Relaxed structures: InP/Ge on In0.6875Ga0.3125P(110)

Each layer is strained to the substrate's lattice, and an alloy is one quasirandom cell.

Bulk InP, strained in its (110) plane (InP), relaxed in r2SCAN+rVV10:
{"group": "Imm2", "cell": {"a": 4.062, "b": 4.237, "c": 5.744}, "sites": [["In", "2a", 0, 0, 0.004], ["P", "2b", 0, 0.5, 0.246]]}

Bulk Ge, strained in its (110) plane (Ge), relaxed in r2SCAN+rVV10:
{"group": "Imma", "cell": {"a": 3.969, "b": 4.062, "c": 5.744}, "sites": [["Ge", "4e", 0, 0.25, 0.1236]]}

A superlattice of the two layers (16 Ge, 8 In and 8 P atoms), relaxed in r2SCAN:
32
Lattice="4.0616 0 0 0 5.744 0 0 0 32.8231" pbc="T T T"
P 2.031 4.153 1.021
In 0 5.682 1.034
In 2.031 2.724 3.149
P 0 1.241 3.206
P 2.031 4.118 5.273
In 0 5.601 5.321
P 0 1.249 7.433
In 2.031 2.731 7.396
P 2.031 4.12 9.514
In 0 5.603 9.551
In 2.031 2.729 11.626
P 0 1.246 11.675
P 2.031 4.112 13.741
In 0 5.595 13.798
P 0 1.28 15.927
In 2.031 2.809 15.913
Ge 2.031 4.444 17.947
Ge 0 0.095 17.955
Ge 0 1.622 19.895
Ge 2.031 3.036 19.942
Ge 0 0.153 21.881
Ge 2.031 4.476 21.926
Ge 0 1.603 23.872
Ge 2.031 3.026 23.909
Ge 0 0.153 25.86
Ge 2.031 4.475 25.897
Ge 0 1.604 27.843
Ge 2.031 3.026 27.89
Ge 0 0.164 29.827
Ge 2.031 4.494 29.877
Ge 0 1.572 31.823
Ge 2.031 2.967 31.817
